Relaxed structures: I4/mcm W2B(211) on Im-3m W(110)

2 cells of W2B(211) on 9 of W(110), with [1-1-1] along [1-10]; the film is strained by −0.4% and −4.0% in the plane and +1.8% along its normal. The learned potential PET-MAD placed the film on the substrate, for up to three pairs of terminations. DFT then relaxed up to 6 Å on each side of the interface, with the rest of the substrate held and the rest of the film rigid, and the same atoms of each slab alone.

The interface (24 B and 102 W atoms), relaxed in r2SCAN+rVV10:
126
Lattice="-3.6475 2.5792 0 -10.0307 -10.3168 0 0 0 38.4" pbc="T T F"
W -11.854 -9.024 6.704
W -9.118 -9.024 6.704
W -10.03 -6.445 6.704
W -7.294 -6.445 6.704
W -8.206 -3.866 6.704
W -5.47 -3.866 6.704
W -6.382 -1.287 6.704
W -3.647 -1.287 6.704
W -4.559 1.292 6.704
W -10.03 -10.315 8.855
W -10.941 -7.736 8.855
W -8.206 -7.736 8.855
W -9.118 -5.157 8.855
W -6.382 -5.157 8.855
W -7.294 -2.578 8.855
W -4.558 -2.578 8.855
W -5.47 0.001 8.855
W -2.734 0.001 8.855
W -9.119 -9.027 11.083
W -10.031 -6.448 11.083
W -7.295 -6.448 11.083
W -8.207 -3.869 11.083
W -5.471 -3.869 11.083
W -6.383 -1.29 11.083
W -3.648 -1.29 11.083
W -4.559 1.29 11.083
W -1.824 1.29 11.083
W -10.94 -7.736 13.309
W -8.203 -7.726 13.314
W -9.123 -5.152 13.336
W -6.386 -5.15 13.336
W -7.3 -2.584 13.336
W -4.559 -2.591 13.34
W -5.468 -0.019 13.319
W -2.73 -0.017 13.305
W -3.643 2.574 13.3
W -11.847 -9.029 15.497
W -9.119 -9.03 15.518
W -4.535 1.267 15.518
W -10.043 -6.433 15.555
W -7.309 -6.433 15.579
W -8.229 -3.87 15.595
W -5.481 -3.875 15.588
W -6.371 -1.297 15.586
W -3.624 -1.315 15.553
W -13.621 -7.691 17.72
W -8.244 -7.724 17.697
W -2.654 0.002 17.679
W -10.965 -7.782 17.807
W -6.435 -5.14 17.822
W -7.321 -2.573 17.804
W -5.38 0.031 17.791
W -9.2 -5.218 17.918
W -4.558 -2.567 17.856
B -9.525 -7.253 19.639
W -8.265 -3.746 19.958
B -4.432 -2.077 19.957
W -3.307 1.386 19.957
W -11.658 -6.448 20.063
W -7.39 -6.416 20.112
W -6.528 -1.267 20.071
W -2.356 -1.255 20.192
W -5.65 -3.958 20.278
W -10.779 -9.173 20.475
B -9.539 -5.58 20.559
B -4.479 -0.404 20.705
B -5.823 -5.787 21.904
W -9.552 -7.364 22.003
B -0.798 -0.663 21.964
W -4.538 -2.232 22.127
W -12.372 -7.529 22.417
W -7.897 -4.954 22.358
W -7.343 -2.381 22.397
W -2.855 0.209 22.408
W -10.68 -5.131 22.744
B -5.789 -4.057 22.837
W -5.664 0.022 22.787
B -10.79 -9.168 22.891
B -10.729 -7.034 24.099
B -5.731 -1.851 24.149
W -5.821 -5.886 24.246
W -0.798 -0.721 24.273
W -9.124 -8.635 24.608
W -4.135 -3.497 24.619
W -8.673 -6.06 24.655
W -3.658 -0.905 24.683
W -11.982 -8.824 25.032
W -6.967 -3.665 25.032
B -10.699 -5.052 25.216
B -5.683 0.107 25.216
B -7.014 -5.601 26.329
B -1.999 -0.443 26.329
W -10.746 -6.99 26.51
W -5.73 -1.831 26.51
W -9.933 -9.762 26.907
W -9.042 -4.587 26.873
W -4.917 -4.603 26.907
W -4.027 0.572 26.873
W -8.255 -7.353 27.248
W -3.24 -2.194 27.248
B -11.974 -8.83 27.381
B -6.959 -3.672 27.381
B -11.926 -6.601 28.647
B -6.911 -1.442 28.647
W -7.03 -5.551 28.794
W -2.014 -0.393 28.794
W -10.397 -8.326 29.135
W -5.382 -3.167 29.135
W -9.809 -5.712 29.175
W -4.793 -0.554 29.175
W -8.157 -3.293 29.409
W -3.141 1.865 29.409
B -8.266 -7.428 29.57
B -3.25 -2.27 29.57
W -11.964 -6.658 31.038
W -6.949 -1.5 31.038
B -8.172 -4.973 31.19
B -3.157 0.186 31.19
W -6.668 -6.812 31.264
W -1.652 -1.654 31.264
W -11.099 -9.333 31.39
W -6.083 -4.175 31.39
W -9.386 -6.895 31.543
W -4.37 -1.737 31.543
B -8.222 -3.284 31.735
B -3.206 1.875 31.735

The strained slab of I4/mcm W2B(211) alone (24 B and 48 W atoms), relaxed in r2SCAN+rVV10:
72
Lattice="-3.6475 2.5792 0 -10.0307 -10.3168 0 0 0 25.6" pbc="T T F"
B -9.53 -7.495 6.769
B -4.514 -2.337 6.769
B -9.555 -5.781 6.995
W -8.328 -3.866 7.033
B -4.539 -0.623 6.996
W -3.313 1.292 7.033
W -11.63 -6.58 7.141
W -6.615 -1.421 7.141
W -7.433 -6.547 7.263
W -2.417 -1.389 7.263
W -10.761 -9.26 7.503
W -5.746 -4.101 7.503
B -5.81 -5.958 8.926
B -0.795 -0.799 8.926
W -9.545 -7.399 9.1
W -4.53 -2.241 9.1
W -12.36 -7.55 9.42
W -7.873 -5.002 9.409
W -7.345 -2.392 9.42
W -2.858 0.157 9.409
W -10.692 -5.191 9.8
W -5.676 -0.033 9.8
B -10.795 -9.197 9.925
B -5.78 -4.039 9.925
B -10.733 -7.104 11.137
B -5.718 -1.945 11.138
W -5.811 -5.928 11.276
W -0.796 -0.77 11.276
W -9.126 -8.7 11.643
W -4.111 -3.541 11.643
W -8.679 -6.113 11.705
W -3.664 -0.955 11.705
W -11.981 -8.87 12.062
W -6.966 -3.711 12.062
B -10.697 -5.098 12.245
B -5.682 0.061 12.245
B -7.013 -5.647 13.358
B -1.997 -0.489 13.358
W -10.744 -7.036 13.539
W -5.729 -1.877 13.539
W -9.931 -9.808 13.937
W -9.041 -4.633 13.902
W -4.916 -4.649 13.937
W -4.026 0.526 13.902
W -8.254 -7.399 14.277
W -3.239 -2.24 14.277
B -11.973 -8.877 14.411
B -6.958 -3.718 14.411
B -11.925 -6.647 15.676
B -6.909 -1.488 15.676
W -7.028 -5.597 15.824
W -2.013 -0.439 15.824
W -10.396 -8.372 16.165
W -9.807 -5.758 16.204
W -5.38 -3.213 16.165
W -4.792 -0.6 16.204
W -8.155 -3.339 16.439
W -3.14 1.819 16.439
B -8.264 -7.474 16.6
B -3.249 -2.316 16.6
W -11.963 -6.705 18.067
W -6.947 -1.546 18.067
B -8.171 -5.019 18.22
B -3.156 0.139 18.22
W -10.314 -4.279 18.294
W -5.299 0.879 18.294
W -11.097 -9.379 18.419
W -6.082 -4.221 18.419
W -9.384 -6.941 18.573
W -4.369 -1.783 18.573
B -8.221 -3.33 18.764
B -3.205 1.829 18.764
